Relaxed surfaces of IrAl4F15 (R-3c)

Miller indices refer to the conventional cell with roughly a = 4.8 Å, c = 64.3 Å. A slab's termination, or an adsorbate's site, needn't be the most stable one. Unless it was free, the lattice is the bulk crystal's, which may come from another functional.

A (10-11) slab (24 Al, 90 F and 6 Ir atoms), relaxed in r2SCAN with the first 44 atoms held:
120
Lattice="4.8416 0 0 -2.4208 21.5302 0 0 0 26.7732" pbc="T T F"
F 1.93 14.192 11.243
F 1.46 18.349 11.245
F 1.59 9.685 11.344
Ir 0 10.901 11.452
F 3.252 12.117 11.56
F 3.382 3.454 11.659
F 2.911 7.611 11.661
Al 0 4.501 11.868
F 1.788 1.381 11.999
F 1.443 5.561 12.096
F -0.97 18.404 12.092
Al 2.421 19.457 12.296
F 0.957 20.515 12.342
F 0.465 16.352 12.498
F 0.957 12.189 12.654
Al 2.421 13.247 12.7
F 3.864 5.613 12.9
F -0.97 14.3 12.904
F -0.633 9.793 12.997
Al 2.421 6.672 13.128
F 0.49 3.563 13.335
F 0.961 7.72 13.337
F -1.59 20.586 13.436
Ir 2.421 0.272 13.544
F 4.011 1.488 13.652
F 1.46 14.355 13.751
F 1.93 18.512 13.753
Al 0 15.402 13.96
F 3.054 12.282 14.091
F 3.391 7.775 14.184
F -1.443 16.462 14.188
Al 0 8.828 14.388
F 1.464 9.886 14.434
F 1.956 5.723 14.59
F 1.464 1.56 14.746
Al 0 2.618 14.792
F 3.391 3.671 14.996
F 0.978 16.514 14.992
F 0.633 20.694 15.089
Al 2.421 17.573 15.22
F -0.49 14.464 15.427
F -0.961 18.621 15.429
F -0.831 9.957 15.528
Ir 2.421 11.173 15.636
F 1.926 3.682 6.56
F 0.533 18.677 6.977
F -1.009 12.717 7.15
F 0.621 7.257 7.534
F 1.268 12.072 7.537
F -0.436 9.976 7.706
F 4.2 1.083 7.842
F 3.942 5.26 7.847
Ir 2.9 11.017 7.81
Al 2.532 4.325 7.917
F -1.598 20.234 8.028
Al -0.196 19.279 8.29
F 3.018 16.048 8.389
Al 0.063 12.992 8.534
F 1.96 9.506 8.717
F 1.244 14.234 8.679
F 1.45 5.262 8.836
Al 0.046 6.499 8.904
F 2.97 3.204 9.152
F 3.359 7.401 9.167
F 0.75 20.403 9.183
Ir 4.802 0.044 9.322
F 1.569 1.219 9.467
F -1.153 13.844 9.471
F -0.543 18.218 9.578
Al 2.429 15.203 9.723
F 0.596 11.975 9.867
F 0.99 16.255 10.024
F 0.958 7.538 10.066
Al 2.424 8.544 10.19
F -0.938 9.569 10.304
F -0.454 5.438 10.375
F 3.897 1.28 10.588
Al 2.419 2.319 10.633
F 0.984 3.389 10.808
F -1.416 16.186 10.876
F -1.801 20.403 10.892
Al -0.007 17.267 11.075
F 0.841 12.353 15.614
F 0.988 3.714 15.857
F 0.499 7.884 15.877
Al 2.439 4.805 16.026
F 4.225 1.674 16.195
F 3.891 5.834 16.164
F 1.448 18.703 16.272
Al 0.002 19.735 16.465
F -1.47 20.803 16.506
F 2.912 16.656 16.694
F 3.343 12.463 16.771
Al 0.06 13.478 16.935
F 1.495 14.576 16.917
F 1.49 5.879 17.077
F 1.823 10.144 17.265
Al -0.022 6.841 17.351
F 2.958 3.854 17.516
F 3.426 8.063 17.467
F 0.854 20.876 17.614
Ir 0.043 0.504 17.766
F 1.674 1.673 17.908
F -0.922 14.641 17.905
F -0.532 18.872 17.947
F 0.616 12.441 18.125
Al 2.392 15.531 18.136
F 0.995 16.819 18.182
F 0.948 7.996 18.43
Al 2.338 8.987 18.419
F -0.573 5.95 18.662
Al 2.612 2.797 18.814
F 4.019 1.844 19.057
F -1.507 16.783 19.213
Al -0.086 17.69 19.15
F -1.777 21.018 19.246
F 1.759 14.827 19.5
F 2.968 9.47 19.825
F 1.861 3.402 20.11
F 0.521 18.379 20.485

A (11-20) slab (40 Al, 150 F and 10 Ir atoms), relaxed in r2SCAN:
200
Lattice="8.3859 0 0 2.7953 21.4848 0 0 0 25.9592" pbc="T T F"
F 3.478 13.002 6.727
F 4.908 19.225 6.727
F 7.879 1.766 6.911
F 8.952 4.654 6.891
F 5.024 6.088 6.891
F 6.098 8.976 6.911
F 7.91 14.652 6.888
F 8.862 17.575 6.888
F 2.834 1.094 7.009
F 2.757 9.648 7.009
F 5.484 1.439 7.565
F 8.493 9.304 7.565
F 5.592 14.07 7.741
F 2.794 18.157 7.741
F 2.795 5.371 7.86
Ir 4.022 0.163 8.135
Ir 1.568 10.58 8.135
Al 6.997 2.234 8.217
Al 6.98 8.508 8.217
Al 4.26 12.94 8.175
Al 7.059 15.015 8.248
Al 9.713 17.212 8.248
Al 4.126 19.287 8.175
Al 1.38 4.319 8.28
Al 4.211 6.423 8.28
F 3.02 11.778 8.849
F 5.366 20.449 8.849
F 8.399 3.232 8.875
F 5.578 7.51 8.875
F 5.489 11.862 8.878
F 8.386 16.114 8.874
F 2.897 20.365 8.878
F 2.461 16.049 8.992
F 5.925 16.179 8.992
F 2.544 3.198 9.064
F 5.919 3.397 9.055
F 8.057 7.345 9.055
F 3.047 7.545 9.064
F 8.617 11.841 9.149
F 8.155 20.387 9.149
F 3.861 14.023 9.519
F 4.525 18.205 9.519
F 7.034 1.137 9.601
F 6.943 9.606 9.601
F 7.274 13.922 9.614
F 9.497 18.305 9.614
F 1.09 5.379 9.666
F 4.501 5.364 9.666
F 4.045 1.099 9.853
F 1.545 9.643 9.853
F 1.472 1.186 9.961
F 4.118 9.556 9.961
F 9.778 14.022 10.055
F 6.993 18.205 10.055
F 6.988 5.371 10.184
Al 8.441 12.923 10.546
Al 2.774 15.069 10.503
Al 5.612 17.158 10.503
Al 8.331 19.305 10.546
Ir 8.36 -0.001 10.556
Al 2.786 2.236 10.582
Al 5.609 4.318 10.6
Al 8.368 6.425 10.6
Al 2.804 8.506 10.582
Ir 5.617 10.743 10.556
F 4.193 16.114 10.893
F 4.205 3.259 11.027
F 1.385 7.483 11.027
F 7.114 11.894 11.215
F 9.657 20.333 11.215
F 9.684 11.988 11.432
F 7.088 20.24 11.432
F 1.696 3.323 11.521
F 6.724 3.269 11.544
F 3.895 7.419 11.521
F 7.253 7.473 11.544
F 4.311 11.946 11.491
F 6.678 16.077 11.468
F 10.094 16.15 11.468
F 4.075 20.281 11.491
F 8.122 14.016 11.987
F 3.106 14.067 11.982
F 5.28 18.16 11.982
F 8.649 18.211 11.987
F 2.893 1.223 12.069
F 5.278 5.341 12.065
F 8.699 5.402 12.065
F 2.698 9.519 12.069
F 8.196 1.174 12.173
F 5.781 9.568 12.173
F 5.662 1.214 12.365
F 8.314 9.528 12.365
F 5.599 14.02 12.481
F 2.787 18.208 12.481
F 2.795 5.371 12.575
Al 6.999 15.06 12.939
Al 9.773 17.167 12.939
Ir 4.193 0 12.98
Al 6.991 2.249 13.007
Al 1.408 4.318 13.02
Al 4.182 6.425 13.02
Al 6.986 8.493 13.007
Ir 1.398 10.742 12.98
Al 4.196 12.992 12.952
Al 4.19 19.235 12.952
F 8.386 16.114 13.384
F 8.394 3.277 13.479
F 5.582 7.465 13.479
F 2.867 11.956 13.594
F 5.519 20.271 13.594
F 5.4 11.917 13.786
F 2.986 20.311 13.786
F 8.484 11.966 13.891
F 2.482 16.083 13.895
F 5.904 16.144 13.895
F 8.288 20.262 13.891
F 2.532 3.274 13.972
F 5.901 3.324 13.977
F 8.075 7.418 13.977
F 3.059 7.468 13.972
F 3.928 14.012 14.415
F 7.286 14.065 14.438
F 4.457 18.216 14.415
F 9.486 18.162 14.438
F 4.094 1.245 14.527
F 7.106 1.204 14.468
F 1.087 5.334 14.492
F 4.504 5.408 14.492
F 1.497 9.497 14.527
F 6.87 9.538 14.468
F 1.524 1.152 14.744
F 4.067 9.591 14.744
F 9.796 14.002 14.932
F 6.976 18.226 14.932
F 6.988 5.371 15.066
Ir 0.026 0.001 15.403
Al 2.851 2.18 15.413
Al 2.74 8.562 15.413
Ir 5.564 10.741 15.403
Al 8.377 12.979 15.377
Al 2.813 15.06 15.359
Al 5.573 17.167 15.359
Al 8.395 19.248 15.377
Al 5.569 4.327 15.456
Al 8.407 6.416 15.456
F 4.193 16.114 15.775
F 4.188 3.279 15.904
F 1.403 7.463 15.904
F 7.063 11.929 15.999
F 9.709 20.298 15.999
F 9.636 11.842 16.106
F 7.136 20.386 16.106
F 1.684 3.18 16.346
F 3.907 7.562 16.346
F 6.68 16.121 16.294
F 10.092 16.106 16.294
F 6.657 3.28 16.44
F 7.32 7.462 16.44
F 4.238 11.879 16.358
F 4.148 20.348 16.358
F 3.026 1.098 16.81
F 2.564 9.644 16.81
F 8.134 13.94 16.895
F 3.124 14.14 16.904
F 5.262 18.087 16.904
F 8.638 18.287 16.895
F 5.256 5.306 16.967
F 8.72 5.436 16.967
F 5.816 1.036 17.111
F 8.284 1.119 17.082
F 2.795 5.371 17.085
F 5.692 9.623 17.082
F 8.161 9.706 17.111
F 5.603 13.975 17.084
F 2.783 18.253 17.084
Al 1.468 4.273 17.711
Al 4.122 6.469 17.711
Al 4.201 12.977 17.742
Al 6.97 15.062 17.679
Al 9.801 17.165 17.679
Al 4.184 19.251 17.742
Al 7.055 2.198 17.784
Al 6.921 8.545 17.784
Ir 9.613 10.905 17.824
Ir 7.159 21.322 17.824
F 8.386 16.114 18.099
F 8.387 3.328 18.218
F 5.589 7.414 18.218
F 2.689 12.181 18.394
F 5.697 20.046 18.394
F 8.424 11.836 18.95
F 8.347 20.391 18.95
F 5.084 12.509 19.049
F 3.302 19.718 19.049
F 2.319 3.91 19.071
F 3.272 6.833 19.071
F 6.157 15.397 19.068
F 2.229 16.831 19.068
F 6.273 2.26 19.232
F 7.703 8.483 19.232

A (01-12) slab (24 Al, 90 F and 6 Ir atoms), relaxed in r2SCAN:
120
Lattice="4.8416 0 0 0 21.6659 0 0 0 26.7971" pbc="T T F"
F 2.811 18.055 6.316
F 4.271 7.453 6.421
F 1.961 3.197 7.064
F 0.658 13.323 7.573
F 0.242 15.938 7.629
F 1.631 8.825 7.668
Al 2.168 18.439 7.747
F 0.77 19.443 7.68
Al 0.199 7.921 7.77
F 4.201 0.258 7.923
F 3.178 11.153 7.992
Al 4.84 14.504 8.509
Al 2.541 3.415 8.556
F 3.911 4.45 8.689
F 0.554 6.492 8.713
F 3.135 19.487 8.73
F 4.12 8.738 8.931
F 3.204 15.08 8.969
F 1.96 17.279 8.978
Ir 2.48 9.899 9.239
Ir 4.771 20.573 9.163
F 1.427 4.301 9.532
F 1.543 0.051 9.556
F 2.915 2.115 9.574
F 0.874 11.024 9.595
F 4.35 13.134 9.819
F 0.94 15.104 9.929
Al 4.839 5.339 10.042
Al 2.415 16.037 10.231
F 3.386 6.317 10.356
F 1.764 8.375 10.516
F 0.588 19.13 10.524
F 3.901 17.028 10.553
F 3.871 21.598 10.629
F 3.379 10.851 10.726
Al 2.386 0.889 10.883
Al 0.016 11.89 10.926
F 0.966 1.966 11.222
F 4.346 4.043 11.156
F 0.981 6.16 11.246
F 1.485 12.816 11.45
F 2.939 14.908 11.517
F 1.494 16.998 11.466
Al 2.417 7.226 11.68
Al 0.012 17.974 11.754
F 3.907 8.194 11.934
F 3.367 18.986 11.986
F 3.363 1.861 12.054
F 0.633 10.6 12.1
F 1.759 21.409 12.09
F 3.916 12.677 12.307
Al 4.827 2.834 12.493
Al 2.46 13.651 12.687
F 1.411 3.873 12.838
F 2.913 5.951 12.833
F 1.599 8.052 13.041
F 4.367 16.779 13.059
F 0.806 18.899 13.095
F 1.013 14.662 13.151
Ir 0 9.21 13.399
Ir 2.421 20.043 13.399
F 3.829 3.759 13.646
F 0.474 1.641 13.738
F 4.036 21.187 13.702
F 3.243 10.368 13.756
F 1.928 12.469 13.964
F 3.431 14.547 13.959
Al 2.382 4.769 14.11
Al 0.015 15.586 14.304
F 0.926 5.743 14.49
F 4.209 7.82 14.697
F 1.479 16.559 14.743
F 3.083 18.677 14.707
F 1.475 21.1 14.811
F 0.934 10.227 14.864
Al 4.83 0.446 15.043
Al 2.425 11.194 15.117
F 3.348 1.422 15.332
F 1.903 3.512 15.28
F 3.356 5.604 15.348
F 3.861 12.26 15.551
F 0.496 14.377 15.641
F 3.876 16.454 15.576
Al 4.825 6.53 15.871
Al 2.455 17.531 15.914
F 1.463 7.569 16.071
F 0.94 1.392 16.244
F 0.971 18.488 16.168
F 3.077 10.045 16.281
F 4.253 20.956 16.273
F 1.456 12.103 16.441
Al 2.427 2.383 16.566
Al 0.002 13.081 16.755
F 3.902 3.316 16.868
F 0.492 5.286 16.979
F 3.968 7.396 17.202
F 1.926 16.305 17.223
F 3.299 18.37 17.242
F 3.415 14.119 17.265
Ir 2.362 8.521 17.558
Ir 0.07 19.513 17.634
F 2.882 1.141 17.819
F 1.638 3.34 17.828
F 0.721 9.682 17.866
F 4.288 11.928 18.084
F 0.931 13.97 18.108
F 1.706 20.599 18.067
Al 2.3 15.005 18.241
Al 0.001 3.916 18.288
F 1.664 7.267 18.805
F 0.64 18.162 18.874
Al 4.642 10.5 19.028
F 3.211 9.595 19.129
F 4.071 20.643 19.117
Al 2.673 21.647 19.05
F 4.6 2.482 19.168
F 4.184 5.097 19.224
F 2.881 15.223 19.733
F 0.571 10.967 20.377
F 2.031 0.365 20.481

A (0 1 -1 20) slab (40 Al, 150 F and 10 Ir atoms), relaxed in r2SCAN:
200
Lattice="4.8416 0 0 0 35.2556 0 0 0 26.6933" pbc="T T F"
F 1.674 0.038 6.848
F 3.167 17.666 6.848
F 3.382 3.322 6.948
F 1.656 14.165 6.908
F 1.459 20.95 6.948
F 3.185 31.793 6.908
F 1.001 6.96 6.971
F 3.386 10.578 7.037
F 3.84 24.588 6.971
F 1.456 28.206 7.037
F 2.935 5.44 8.174
Ir 2.341 7.361 8.232
F 1.907 23.068 8.174
Ir 2.501 24.989 8.232
Al 2.354 0.249 8.328
Al 2.472 3.694 8.271
F 1.71 9.266 8.349
Al 2.488 17.877 8.328
Al 2.369 21.322 8.271
F 3.131 26.894 8.349
F 1.871 1.994 8.416
Al 2.51 10.894 8.4
F 2.923 12.646 8.423
Al 2.398 14.384 8.359
F 1.982 16.138 8.433
F 2.97 19.622 8.416
Al 2.331 28.522 8.4
F 1.918 30.274 8.423
Al 2.444 32.012 8.359
F 2.86 33.766 8.433
F 0.917 4.247 8.983
F 3.924 21.875 8.983
F 3.898 0.66 9.145
F 0.943 18.288 9.145
F 3.931 14.779 9.206
F 0.91 32.407 9.206
F 1.003 11.359 9.285
F 3.839 28.987 9.285
F 4.026 7.89 9.363
F 0.816 25.517 9.363
F 3.272 3.443 9.831
F 3.479 10.591 9.841
F 1.435 14.108 9.813
F 3.454 17.565 9.784
F 1.57 21.071 9.831
F 1.363 28.219 9.841
F 3.407 31.736 9.813
F 1.388 35.193 9.784
F 1.615 7.114 10.034
F 3.226 24.742 10.034
Al 4.796 0.405 10.727
Al 0.045 18.033 10.727
F 0.603 2.085 10.784
Ir 0.06 4.015 10.81
Al 0.069 11.081 10.819
F 4.386 12.812 10.808
Al 0.006 14.556 10.781
F 0.524 16.293 10.766
F 4.238 19.713 10.784
Ir 4.782 21.642 10.81
Al 4.772 28.709 10.819
F 0.455 30.44 10.808
Al 4.836 32.184 10.781
F 4.317 33.921 10.766
F 4.321 5.92 10.865
Al 0.052 7.633 10.879
F 0.58 9.354 10.882
F 0.521 23.548 10.865
Al 4.789 25.261 10.879
F 4.262 26.982 10.882
F 3.312 0.952 11.57
F 1.53 18.579 11.57
F 3.377 14.982 11.721
F 1.464 32.61 11.721
F 1.68 4.605 11.837
F 1.512 11.505 11.807
F 3.161 22.233 11.837
F 3.33 29.133 11.807
F 3.462 8.035 11.896
F 1.38 25.663 11.896
F 0.789 0.112 12.323
F 3.925 10.845 12.312
F 0.98 14.303 12.299
F 4.053 17.74 12.323
F 0.917 28.473 12.312
F 3.861 31.931 12.299
F 1.023 7.357 12.392
F 3.818 24.985 12.392
F 3.968 3.765 12.569
F 0.874 21.393 12.569
Ir 2.421 0.698 13.347
F 2.003 9.512 13.347
Al 2.479 11.25 13.315
F 2.963 12.996 13.273
Al 2.459 14.719 13.259
F 1.834 16.412 13.299
Ir 2.421 18.326 13.347
F 2.838 27.14 13.347
Al 2.362 28.878 13.315
F 1.878 30.624 13.273
Al 2.382 32.347 13.259
F 3.008 34.04 13.299
F 1.834 2.613 13.395
Al 2.459 4.306 13.435
F 2.963 6.029 13.42
Al 2.479 7.774 13.378
F 3.008 20.24 13.395
Al 2.382 21.934 13.435
F 1.878 23.657 13.42
Al 2.362 25.402 13.378
F 3.968 15.26 14.125
F 0.874 32.888 14.125
F 1.023 11.668 14.302
F 3.818 29.296 14.302
F 4.053 1.285 14.371
F 0.98 4.722 14.394
F 3.925 8.18 14.381
F 0.789 18.913 14.371
F 3.861 22.35 14.394
F 0.917 25.807 14.381
F 3.462 10.99 14.797
F 1.38 28.618 14.797
F 1.512 7.52 14.886
F 1.68 14.42 14.857
F 3.33 25.148 14.886
F 3.161 32.048 14.857
F 3.377 4.042 14.973
F 1.464 21.67 14.973
F 1.53 0.445 15.124
F 3.312 18.073 15.124
F 0.58 9.671 15.812
Al 0.052 11.392 15.814
F 4.321 13.105 15.828
F 4.262 27.299 15.812
Al 4.789 29.02 15.814
F 0.521 30.733 15.828
F 0.524 2.732 15.927
Al 0.006 4.469 15.912
F 4.386 6.213 15.886
Al 0.069 7.944 15.875
Ir 0.06 15.01 15.883
F 0.603 16.94 15.91
F 4.317 20.36 15.927
Al 4.836 22.096 15.912
F 0.455 23.84 15.886
Al 4.772 25.572 15.875
Ir 4.782 32.638 15.883
F 4.238 34.568 15.91
Al 0.045 0.992 15.966
Al 4.796 18.619 15.966
F 1.615 11.911 16.66
F 3.226 29.539 16.66
F 3.454 1.46 16.909
F 1.435 4.917 16.881
F 3.479 8.434 16.852
F 3.272 15.582 16.863
F 1.388 19.088 16.909
F 3.407 22.545 16.881
F 1.363 26.062 16.852
F 1.57 33.21 16.863
F 4.026 11.135 17.33
F 0.816 28.763 17.33
F 1.003 7.666 17.409
F 3.839 25.294 17.409
F 0.943 0.737 17.548
F 3.931 4.246 17.487
F 3.898 18.365 17.548
F 0.91 21.874 17.487
F 0.917 14.778 17.711
F 3.924 32.405 17.711
F 1.982 2.887 18.261
Al 2.398 4.641 18.334
F 2.923 6.378 18.271
Al 2.51 8.131 18.294
F 1.71 9.759 18.345
F 1.871 17.031 18.277
F 2.86 20.515 18.261
Al 2.444 22.269 18.334
F 1.918 24.006 18.271
Al 2.331 25.758 18.294
F 3.131 27.386 18.345
F 2.97 34.659 18.277
Al 2.488 1.148 18.365
Al 2.472 15.331 18.422
Al 2.354 18.776 18.365
Al 2.369 32.958 18.422
Ir 2.341 11.663 18.461
F 2.935 13.584 18.519
Ir 2.501 29.291 18.461
F 1.907 31.212 18.519
F 3.386 8.447 19.656
F 1.001 12.064 19.723
F 3.382 15.703 19.745
F 1.456 26.074 19.656
F 3.84 29.692 19.723
F 1.459 33.33 19.745
F 3.167 1.359 19.845
F 1.656 4.86 19.785
F 1.674 18.987 19.845
F 3.185 22.487 19.785

A (1 0 -1 10) slab (24 Al, 90 F and 6 Ir atoms), relaxed in r2SCAN with the first 50 atoms held:
120
Lattice="4.8416 0 0 0 25.6308 0 0 0 24.9366" pbc="T T F"
F 4.208 0.21 10.578
F 3.054 13.025 10.578
F 2.911 2.767 10.675
F 4.377 5.264 10.711
F 2.911 7.762 10.747
F 4.351 15.582 10.675
F 2.886 18.08 10.711
F 4.351 20.578 10.747
F 4.208 10.319 10.844
F 3.054 23.135 10.844
F 1.59 1.113 11.967
F 0.831 13.929 11.967
F 0.97 3.674 12.07
F 1.443 6.188 12.131
F 1.464 11.104 12.05
F 1.451 16.49 12.07
F 0.978 19.004 12.131
F 0.957 23.919 12.05
F 0.961 8.678 12.155
F 1.46 21.494 12.155
Al 2.421 2.656 12.408
Al 0 15.472 12.408
Ir 0 0 12.468
Al 0 5.153 12.451
Al 2.421 7.663 12.486
Al 0 10.159 12.529
Ir 2.421 12.815 12.468
Al 2.421 17.968 12.451
Al 0 20.478 12.486
Al 2.421 22.974 12.529
F 3.382 4.137 12.781
F 3.864 6.627 12.806
F 3.881 16.953 12.781
F 3.399 19.443 12.806
F 3.885 1.711 12.886
F 3.391 9.141 12.867
F 3.377 14.527 12.886
F 3.872 21.957 12.867
F 4.011 11.702 12.97
F 3.252 24.518 12.97
F 1.788 2.496 14.093
F 0.633 15.312 14.093
F 0.49 5.053 14.189
F 1.956 7.551 14.226
F 1.93 17.869 14.189
F 0.465 20.366 14.226
F 0.49 10.049 14.262
F 1.93 22.864 14.262
F 1.788 12.606 14.359
F 0.633 25.421 14.359
F 2.109 2.988 7.117
F 0.481 15.833 7.196
F 1.916 8.146 7.334
F 0.468 21.084 7.362
F 1.225 24.807 7.705
F 3.3 11.803 8.321
F 3.697 1.383 8.448
F 3.758 14.305 8.459
F 3.869 24.535 8.52
F 3.99 3.93 8.561
F 3.567 6.397 8.558
F 3.332 16.877 8.562
F 3.679 19.363 8.555
F 3.155 21.844 8.567
Al 2.553 2.799 8.716
F 3.994 8.807 8.682
Al 4.815 15.798 8.788
Al 0.165 0.228 8.923
Al 2.466 7.877 8.894
Ir 0.03 10.55 8.908
Al 4.705 20.905 8.902
F 0.985 12.335 8.988
Al 2.473 13.269 8.983
F 1.173 1.696 9.085
Al 0.053 5.324 9.068
Al 2.387 18.31 9.08
Ir 2.232 23.574 9.088
F 1.502 4.328 9.188
F 1.421 14.665 9.234
F 0.956 17.256 9.241
F 1.088 6.746 9.267
F 1.312 19.68 9.26
F 1.582 9.44 9.499
F 0.659 22.43 9.598
F 1.497 25.142 9.962
F 4.05 3.412 15.343
F 3.424 0.614 15.384
F 3.338 10.915 15.461
F 3.89 13.48 15.549
F 3.54 6.21 15.649
F 3.334 16.311 15.686
F 3.896 18.739 15.684
F 3.469 21.383 15.731
F 3.894 23.765 15.74
Al 2.41 17.801 15.844
Ir 2.497 2.288 15.897
Al 2.356 7.48 15.902
Al 4.802 10.067 15.913
Al 2.422 22.808 15.897
Al 0.028 4.896 16.003
Al 2.484 12.472 16.125
Ir 0.068 15.129 16.085
Al 0.037 20.276 16.114
Al 0.005 25.296 16.109
F 3.714 8.622 16.23
F 1.557 3.996 16.33
F 1.537 19.238 16.312
F 1.116 6.404 16.434
F 1.282 8.878 16.377
F 0.913 11.389 16.445
F 1.124 21.744 16.412
F 1.491 24.214 16.449
F 0.936 1.206 16.459
F 1.595 13.943 16.566
F 1.119 16.819 16.572
F 4.227 4.719 17.539
F 3.119 12.016 17.61
F 4.413 20.15 17.715
F 4.204 25.369 17.658
F 4.338 15.027 17.885
